Relaxed structures from a DFT study of the aqueous oxidation of the Si-H bond of SiH(GeH3)2-H (a cluster model of SiGe) by H2O2; 3 further explicit waters

They can include metastable forms and fragments. Learned potentials proposed many of the starting structures.

The reactants' complex (2 Ge, 16 H, 5 O and 1 Si atoms, singlet), relaxed in B3LYP-D4 in a continuum of water:
24
pbc="F F F"
Ge 0.13 2.767 1.19
Si -1.137 1.548 -0.428
Ge 0.059 1.386 -2.493
H -1.45 0.19 0.085
O 0.644 -0.608 2.423
O 0.535 -2.034 2.615
O -1.431 -2.588 0.776
O 0.399 -2.22 -1.296
O 2.098 -0.651 0.166
H -0.553 2.753 2.574
H 0.277 4.238 0.745
H 1.544 2.174 1.342
H -2.43 2.246 -0.668
H -0.118 2.675 -3.322
H -0.444 0.196 -3.34
H 1.568 1.186 -2.244
H 1.212 -0.546 1.603
H -0.213 -2.276 2.012
H -1.89 -3.441 0.844
H -2.135 -1.919 0.778
H -0.319 -2.362 -0.638
H -0.024 -1.759 -2.037
H 1.51 -1.175 -0.436
H 2.168 0.222 -0.25

The products' complex (2 Ge, 16 H, 5 O and 1 Si atoms, singlet), relaxed in B3LYP-D4 in a continuum of water:
24
pbc="F F F"
Ge -0.66 -2.369 0.13
Si -0.586 -0.542 1.678
Ge 1.651 -0.216 2.462
H 0.141 2.039 0.496
O -2.536 0.67 -1.23
O -1.107 0.88 0.98
O 0.887 2.563 0.118
O 1.733 0.554 -1.552
O -0.55 0.133 -2.992
H -0.348 -3.687 0.873
H -2.047 -2.515 -0.532
H 0.388 -2.197 -0.987
H -1.459 -0.87 2.842
H 2.035 -1.334 3.455
H 2.659 -0.251 1.295
H 1.807 1.141 3.184
H -3.099 -0.119 -1.196
H -1.693 0.81 0.167
H 1.507 1.289 -0.93
H 1.476 2.735 0.868
H 1.871 -0.217 -0.981
H 0.296 0.286 -2.497
H -1.843 0.464 -1.913
H -0.522 0.749 -3.739

An intermediate (2 Ge, 16 H, 5 O and 1 Si atoms, singlet), relaxed in B3LYP-D4 in a continuum of water:
24
pbc="F F F"
Ge 1.227 -0.605 2.813
Si 0.069 1.152 1.674
Ge 1.04 2.022 -0.348
H 0.673 2.268 2.554
O -0.796 -0.212 0.396
O -1.783 -1.04 1.068
O -0.469 -1.283 -3.065
O 0.696 -1.904 -0.957
O -1.943 0.356 -1.898
H 2.756 -0.352 2.757
H 0.871 -0.645 4.323
H 0.998 -2.035 2.27
H -1.353 1.409 2.068
H 2.462 2.556 -0.037
H 0.236 3.238 -0.877
H 1.183 1.051 -1.542
H 0.168 -1.297 -0.347
H -2.36 -0.377 1.493
H 0.152 -0.851 -3.678
H -1.114 -0.538 -2.667
H 0.51 -2.81 -0.664
H 0.083 -1.617 -2.215
H -1.539 0.233 -0.98
H -1.766 1.279 -2.14
